Relaxed surfaces of PLiMgO4 (R3)

Miller indices refer to the conventional cell with roughly a = 13.7 Å, c = 9.2 Å. A slab's termination, or an adsorbate's site, needn't be the most stable one. Unless it was free, the lattice is the bulk crystal's, which may come from another functional.

A (11-20) slab (12 Li, 12 Mg, 48 O and 12 P atoms), relaxed in r2SCAN with the first 36 atoms held:
84
Lattice="8.4556 0 0 3.2967 8.5298 0 0 0 27.9628" pbc="T T F"
O 6.582 6.404 11.51
O 5.815 3.433 11.735
O 2.886 4.911 11.718
O 3.721 7.302 11.698
O 2.067 1.661 11.761
O 9.724 6.844 11.802
O 4.368 0.724 11.931
O 8.284 3.865 12.041
O 7.394 1.491 12.122
P 7.094 2.963 12.448
Mg 8.211 5.809 12.411
Li 6.082 0.088 12.531
P 3.166 1.213 12.755
Mg 4.29 4.056 12.787
Li 5.254 6.944 12.794
O 2.595 0.078 13.62
O 3.586 2.413 13.638
O 6.853 3.08 13.972
O 4.843 5.462 13.99
O 8.206 6.122 14.346
O 9.142 8.475 14.428
Li 7.468 4.491 15.15
Mg 6.426 1.633 15.21
P 8.62 7.293 15.266
P 4.65 5.56 15.515
Mg 5.715 8.444 15.548
Li 3.493 2.759 15.628
O 3.442 4.696 15.943
O 4.41 7.036 15.881
O 7.421 7.735 16.122
O 5.93 5.043 16.193
O 9.743 6.837 16.215
O 8.012 1.252 16.266
O 2.018 1.68 16.274
O 8.873 3.637 16.328
O 5.084 2.102 16.522
O 7.352 0.916 7.18
Li 0.782 0.909 7.544
O 2.326 1.816 7.627
O 3.114 4.232 7.554
P 2.653 3.045 8.413
Mg 3.795 5.651 8.547
P 7.057 1.229 8.62
O 6.785 2.751 8.875
Mg 8.123 4.057 9.098
O 5.847 0.456 9.21
Li 9.306 7.143 9.232
O 1.438 3.53 9.28
O 8.356 0.857 9.389
O 5.446 5.469 9.445
O 7.87 5.932 9.433
O 3.755 2.746 9.482
O 6.23 7.872 9.502
O 2.501 6.392 9.71
Mg 4.076 0.879 9.928
Li 5.392 3.525 9.867
P 6.505 6.461 9.978
Mg 0.466 0.674 11.189
Li 1.725 3.448 11.182
P 2.614 6.352 11.25
Li 11.303 7.853 16.459
P 9.103 2.19 16.782
Mg 10.17 5.081 16.896
Li 7.775 7.673 17.994
P 5.243 2.072 18.07
Mg 6.355 5.097 18.113
O 3.235 7.369 18.182
O 9.116 2.107 18.329
O 5.777 7.984 18.292
O 8.121 5.822 18.429
O 6.212 3.176 18.543
O 5.768 0.699 18.557
O 3.865 2.355 18.743
O 1.914 4.845 18.827
Mg 2.256 1.265 19.023
P 4.542 7.335 18.992
Li 3.635 4.371 19.296
O 4.908 5.862 19.266
Li 7.886 3.01 19.466
Mg 10.494 8.174 19.486
P 9.131 5.438 19.587
O 4.218 8.311 20.16
O 9.541 6.735 20.285
O 8.505 4.388 20.464

A (11-20) slab (12 Li, 12 Mg, 48 O and 12 P atoms), relaxed in r2SCAN with the first 35 atoms held:
84
Lattice="8.4556 0 0 3.2967 8.5298 0 0 0 27.6247" pbc="T T F"
O 3.721 7.302 11.342
O 2.067 1.661 11.405
O 5.815 3.433 11.379
O 2.886 4.911 11.362
O 9.724 6.844 11.446
O 4.368 0.724 11.575
O 8.284 3.865 11.685
O 7.394 1.491 11.765
P 7.094 2.963 12.091
Mg 8.211 5.809 12.055
Li 6.082 0.088 12.175
P 3.166 1.213 12.399
Mg 4.29 4.056 12.431
Li 5.254 6.944 12.437
O 2.595 0.078 13.264
O 3.586 2.413 13.282
O 6.853 3.08 13.616
O 4.843 5.462 13.634
O 8.206 6.122 13.99
O 9.142 8.475 14.072
Li 7.468 4.491 14.794
Mg 6.426 1.633 14.854
P 8.62 7.293 14.91
P 4.65 5.56 15.159
Mg 5.715 8.444 15.192
Li 3.493 2.759 15.272
O 4.41 7.036 15.525
O 3.442 4.696 15.587
O 5.93 5.043 15.837
O 7.421 7.735 15.766
O 8.012 1.252 15.91
O 2.018 1.68 15.918
O 9.743 6.837 15.859
O 8.873 3.637 15.972
O 5.084 2.102 16.166
O 2.832 4.041 7.187
O 2.69 1.503 7.781
Li 1.494 0.177 8.075
P 7.083 1.162 8.08
P 2.636 2.939 8.225
O 6.936 2.732 8.465
Mg 3.765 5.143 8.482
Mg 8.194 4.097 8.633
O 5.848 0.533 8.913
O 8.369 0.679 8.93
O 5.543 5.4 9.037
Li 9.363 7.229 8.99
O 1.373 3.285 9.056
O 7.933 5.963 9.102
O 3.824 3.091 9.249
O 6.198 7.83 9.193
O 2.524 6.315 9.355
Mg 4.052 0.957 9.503
Li 5.611 3.42 9.534
P 6.535 6.411 9.635
Mg 0.423 0.693 10.79
P 2.617 6.349 10.898
Li 1.641 3.452 10.961
O 6.568 6.324 11.166
Li 11.299 7.864 16.17
P 9.103 2.193 16.43
Mg 10.144 5.065 16.53
Li 7.753 7.623 17.609
P 5.24 2.059 17.711
Mg 6.407 4.958 17.767
O 5.802 8.035 17.894
O 9.161 2.12 17.96
O 8.119 5.785 18.016
O 3.231 7.532 17.993
O 5.599 0.634 18.192
O 6.301 3.054 18.198
O 3.89 2.48 18.371
O 1.921 4.868 18.46
Mg 2.337 1.363 18.593
P 4.605 7.379 18.601
O 4.941 5.914 18.881
Li 3.619 4.412 18.958
P 9.082 5.365 19.202
Mg 10.264 8.167 19.235
Li 7.986 2.621 19.378
O 4.571 8.466 19.864
O 8.455 4.271 20.012
O 9.415 6.641 19.968
O 8.416 0.516 20.246

A (21-31) slab (18 Li, 18 Mg, 72 O and 18 P atoms), relaxed in r2SCAN with the first 46 atoms held:
126
Lattice="8.4556 0 0 0.7172 14.5038 0 0 0 26.7407" pbc="T T F"
Mg 3.847 1.417 11.177
Mg 1.184 9.956 11.246
Li 6.173 13.199 11.393
Li 2.674 7.241 11.547
O 5.433 0.585 11.929
O 2.263 5.37 11.905
O 5.085 9.684 11.874
O 7.894 0.958 12.138
Li 0.914 2.214 12.077
Li 6.799 8.841 12.103
O 2.784 10.592 12.165
O 8.111 10.272 12.403
Li 4.889 3.967 12.47
O 5.627 5.785 12.53
O 2.505 1.214 12.555
Li 2.357 12.443 12.55
P 6.53 1.153 12.843
P 3.883 9.728 12.831
O 6.532 12.166 12.977
O 6.293 2.659 13.107
O 3.313 8.319 13.059
O 0.862 3.774 13.266
P 2.07 4.738 13.295
P 7.812 11.416 13.383
O 9.001 12.403 13.45
O 3.35 3.963 13.651
O 6.562 7.822 13.71
O 3.603 13.478 13.657
P 2.608 0.475 13.901
P 6.04 6.384 13.893
O 6.582 0.39 14.177
Mg 7.595 3.679 14.197
O 4.303 10.37 14.175
Mg 5.007 12.221 14.198
O 1.83 5.868 14.314
O 7.164 5.535 14.514
O 1.268 0.641 14.642
Mg 3.135 7.267 14.682
Mg 8.928 13.944 14.692
O 3.721 1.094 14.766
O 7.57 10.801 14.784
O 4.841 6.371 14.856
Mg 7.144 8.942 15.194
Mg 3.764 2.977 15.263
Li 8.753 6.22 15.41
Li 5.254 0.262 15.564
Li 1.468 13.023 7.643
O 1.651 1.789 7.818
O 2.752 7.713 7.936
O 8.244 12.322 7.851
Li 3.342 1.362 8.158
O 8.021 3.177 8.197
Li 6.751 9.07 8.202
O 5.297 8.049 8.276
O 4.856 2.602 8.441
Mg 6.592 1.924 8.487
O 8.352 8.141 8.489
O 3.061 12.903 8.463
Li 7.464 4.906 8.606
Mg 1.609 9.18 8.555
P 0.633 2.215 8.815
O 3.278 4.514 8.886
P 3.91 8.062 8.861
O 8.133 0.975 9.186
O 6.682 10.754 9.155
P 7.936 11.659 9.175
O 3.502 9.544 9.317
P 4.526 3.835 9.368
O 5.754 4.772 9.438
O 0.713 10.728 9.517
O 8.729 5.911 9.626
O 3.419 0.296 9.691
P 8.446 7.409 9.837
P 3.502 13.38 9.825
O 1.164 2.83 10.127
Mg 1.802 4.757 10.105
Mg 4.937 10.629 10.116
O 3.919 7.185 10.151
O 7.779 12.718 10.304
O 4.587 12.496 10.478
Mg 5.609 6.39 10.643
O 1.163 8.1 10.601
O 7.159 7.579 10.65
Mg 9.002 14.188 10.683
O 4.325 3.246 10.787
O 2.306 13.438 10.819
O 7.688 2.534 15.836
O 8.787 8.088 15.853
O 5.661 12.954 15.891
O 5.437 3.582 16.068
O 2.745 8.639 16.098
Li 4.38 9.626 16.217
Li 1.007 1.874 16.311
Li 5.114 5.459 16.487
O 0.62 4.913 16.579
Li 7.91 11.466 16.572
O 0.707 13.086 16.588
O 5.919 8.616 16.699
P 6.501 2.726 16.796
O 2.427 3.208 16.753
O 3.105 5.624 16.815
P 1.38 8.687 16.787
O 4.084 11.402 17.017
O 5.83 1.347 17.074
O 0.966 10.154 17.141
P 1.996 4.613 17.199
Mg 2.206 11.621 17.203
P 5.326 12.296 17.259
O 6.477 6.324 17.637
O 1.084 0.612 17.71
O 6.518 11.558 17.781
P 5.986 7.765 18.019
P 1.032 13.837 17.973
O 6.937 3.375 18.105
Mg 7.88 5.078 18.102
O 1.421 7.966 18.148
O 4.964 13.487 18.225
Mg 5.833 0.048 18.42
Mg 2.911 6.726 18.448
Li 3.322 14.264 18.54
O 4.559 7.626 18.577
O 1.739 4.917 18.712
O 2.02 12.861 18.661
O 8.256 14.008 18.828
Li 8.462 9.215 18.897
O 6.936 8.373 19.017

A (01-12) slab (18 Li, 18 Mg, 72 O and 18 P atoms), relaxed in r2SCAN with the first 47 atoms held:
126
Lattice="8.4556 0 0 0 13.6608 0 0 0 27.4112" pbc="T T F"
Mg 7.587 1.216 11.425
Mg 3.135 5.285 11.547
O 6.562 6.404 11.579
O 3.313 7.213 11.712
Li 6.799 8.302 11.721
Li 2.309 12.514 11.86
O 6.739 11.72 12.064
O 6.183 2.285 12.279
Mg 1.184 9.583 12.301
O 5.085 8.902 12.357
Mg 5.016 10.854 12.418
O 0.771 11.47 12.412
O 8.14 0.012 12.831
P 3.883 8.077 12.847
O 0.274 4.567 12.886
P 7.946 12.148 12.928
O 8.111 8.711 13.125
Mg 3.052 1.591 13.178
O 2.735 4.559 13.314
Mg 7.144 5.623 13.266
O 2.784 9.072 13.295
O 3.047 13.317 13.491
P 5.904 2.776 13.718
O 5.801 4.311 13.736
O 1.423 2.492 13.773
P 1.371 4.028 13.818
O 4.303 7.195 14.046
O 4.565 2.201 14.213
O 4.584 11.448 14.205
Li 0.095 1.209 14.313
Li 4.21 5.204 14.393
O 7.706 11.782 14.405
P 7.812 8.385 14.596
O 7.018 2.305 14.671
O 7.57 6.86 14.713
P 3.461 12.397 14.662
O 6.532 9.097 15.066
Li 2.357 9.604 15.109
O 2.262 11.541 15.104
Li 6.173 10.98 15.231
O 1.134 4.505 15.271
O 0.546 8.792 15.498
Mg 5.007 8.046 15.69
Mg 0.556 12.116 15.812
O 3.983 13.235 15.844
O 0.733 0.382 15.976
Li 4.22 1.471 15.986
O 5.097 0.712 7.827
O 7.53 1.618 7.821
O 0.845 4.497 7.938
Li 4.35 5.847 8.122
O 2.476 6.509 8.092
O 0.313 9.071 8.056
Mg 3.962 2.321 8.328
O 3.338 4.248 8.335
Mg 2.039 8.341 8.455
P 6.305 1.174 8.627
P 2.059 5.087 8.592
Mg 7.932 3.321 8.706
O 2.871 11.69 8.67
O 2.229 1.622 8.781
O 3.541 9.308 9.125
Mg 1.231 12.517 9.172
O 5.766 2.517 9.288
O 5.527 6.697 9.294
O 5.287 10.906 9.364
Mg 5.347 8.683 9.505
P 8.419 9.569 9.452
P 3.775 10.842 9.544
O 8.412 11.101 9.506
O 6.779 0.248 9.787
O 7.197 4.814 9.805
O 7.129 9.002 10.019
O 1.781 5.287 10.14
Li 6.675 11.99 10.106
P 1.819 1.599 10.242
P 6.041 5.656 10.348
O 0.491 2.439 10.43
O 1.091 8.927 10.376
O 1.439 0.14 10.602
O 4.84 4.784 10.746
Li 5.021 2.911 10.966
Li 0.253 4.303 11.042
Li 1.483 7.143 10.958
O 3.461 11.091 11.04
O 2.946 2.104 11.164
Li 8.164 5.744 16.349
O 4.194 4.809 16.382
O 3.7 9.248 16.448
O 2.561 2.017 16.492
Mg 7.129 2.57 16.636
Mg 2.363 3.908 16.836
O 6.679 4.495 17.019
O 5.631 6.783 16.996
P 1.389 1.212 17.122
O 6.266 11.534 17.078
O 5.502 1.755 17.25
P 5.346 5.298 17.286
O 0.36 2.311 17.504
Mg 0.423 8.648 17.535
O 0.274 11.231 17.471
Mg 4.673 12.604 17.623
O 0.381 6.714 17.837
P 3.429 9.663 17.937
P 7.315 11.006 18.104
O 3.427 11.193 18.07
O 1.802 0.258 18.207
O 7.223 9.457 18.205
O 1.937 4.838 18.432
O 2.038 9.173 18.354
Li 1.72 12.092 18.519
Li 5.974 8.121 18.582
P 5.137 1.71 18.78
O 5.106 5.107 18.791
O 4.388 8.954 18.883
P 0.97 5.89 19.047
O 5.031 0.194 19.093
O 3.913 2.518 19.091
Mg 6.813 4.108 19.269
Li 3.448 4.256 19.449
O 7.202 11.734 19.414
O 6.394 2.245 19.526
O 8.256 5.177 19.73
Li 2.828 8.111 19.766
Li 6.683 13.422 19.873
O 1.74 6.742 20.019

A (10-10) slab (18 Li, 18 Mg, 72 O and 18 P atoms), relaxed in r2SCAN with the first 55 atoms held:
126
Lattice="9.1447 0 0 0 13.6608 0 0 0 27.5018" pbc="T T F"
O 2.056 0.426 11.303
O 5.105 8.709 11.351
P 5.321 12.106 11.381
Mg 8.378 12.07 11.396
Li 2.275 12.189 11.473
Li 0.785 8.456 12.038
P 3.814 8.343 12.108
Mg 6.888 8.376 12.061
Li 5.323 5.621 12.172
O 7.105 6.448 12.168
O 0.495 6.466 12.25
O 6.591 11.699 12.165
O 4.057 11.78 12.191
Mg 2.282 5.615 12.314
P 8.369 5.583 12.29
O 3.793 6.818 12.323
O 0.745 11.46 12.434
O 0.745 2.213 12.455
O 6.591 2.326 12.796
O 4.057 2.263 12.853
P 5.321 2.802 13.541
Mg 8.378 2.807 13.502
O 3.794 9.021 13.488
Li 2.275 2.68 13.567
O 5.298 4.338 13.605
O 8.346 4.759 13.588
O 0.745 9.35 13.759
O 6.842 8.95 13.908
P 0.766 10.884 13.862
Mg 3.84 10.908 13.913
O 2.25 4.563 13.961
Li 6.881 10.888 13.995
O 2.056 11.356 14.557
O 8.669 11.376 14.64
O 5.343 2.271 14.995
O 5.343 11.419 15.047
O 2.295 6.8 15.056
Li 3.833 7.978 15.122
O 8.669 1.941 15.236
O 5.621 7.174 15.222
O 8.153 7.256 15.247
Mg 0.791 8.038 15.18
P 6.862 8.094 15.186
O 2.056 1.879 15.295
Mg 5.33 5.239 15.339
P 2.273 5.276 15.324
Li 8.371 5.359 15.416
Mg 3.84 1.545 16.005
Li 6.881 1.626 15.982
P 0.766 1.512 16.051
O 1.008 4.949 16.134
O 3.543 4.869 16.109
Li 2.275 12.452 16.115
O 4.057 13.278 16.111
O 6.591 13.296 16.193
O 8.193 1.816 7.444
O 5.624 1.316 7.686
O 2.754 10.827 7.793
O 1.038 12.821 7.824
Li 4.273 2.593 7.957
Mg 0.598 0.98 8.242
Li 8.467 12.071 8.22
P 7.023 1.349 8.297
O 3.694 4.41 8.404
P 2.312 12.134 8.44
O 3.374 13.25 8.459
O 7.274 13.521 8.709
Mg 5.256 13.127 8.799
O 0.438 9.007 9.055
O 7.051 8.903 9.164
Mg 2.127 9.735 9.477
O 6.962 2.189 9.61
P 8.312 9.502 9.731
Li 5.498 9.603 9.697
O 8.254 11.063 9.701
O 0.732 1.978 9.921
O 3.893 2.519 9.896
P 3.767 4.07 9.865
O 1.918 11.671 9.861
O 5.263 11.469 9.985
Li 0.846 3.847 10.273
Mg 6.762 3.914 10.311
O 5.044 4.649 10.564
O 2.54 4.509 10.715
O 5.331 13.644 11.041
O 8.389 4.575 11.094
Li 6.903 1.089 11.235
O 2.618 8.784 11.225
P 0.761 1.221 11.275
Mg 3.81 1.211 11.25
O 8.407 9.166 11.26
O 8.659 0.333 11.382
P 5.311 12.436 16.226
Mg 8.419 12.36 16.337
O 0.731 13.656 16.309
O 6.863 4.561 16.365
O 6.828 9.001 16.448
O 3.478 9.34 16.412
O 1.106 8.809 17.016
Mg 5.21 9.772 17.129
O 1.851 11.175 17.259
P 2.308 9.709 17.38
O 0.78 2.158 17.452
Li 8.473 9.409 17.48
O 5.243 11.63 17.544
O 6.871 2.437 17.701
Mg 0.544 4.019 17.72
P 6.796 4.008 17.83
O 3.834 1.769 17.896
O 8.18 11.183 17.874
O 5.543 4.414 18.543
O 8.083 4.467 18.542
Li 0.878 0.584 18.623
Mg 6.716 0.903 18.787
O 2.866 9.673 18.816
O 8.277 13.456 18.858
Li 4.146 3.399 19.083
O 2.632 13.488 19.098
P 3.681 0.979 19.226
Mg 2.106 11.587 19.188
P 8.224 11.915 19.261
Li 5.382 12.111 19.434
O 5.057 0.279 19.49
O 0.383 11.583 19.967
O 6.983 11.622 20.049
O 3.337 2.02 20.251
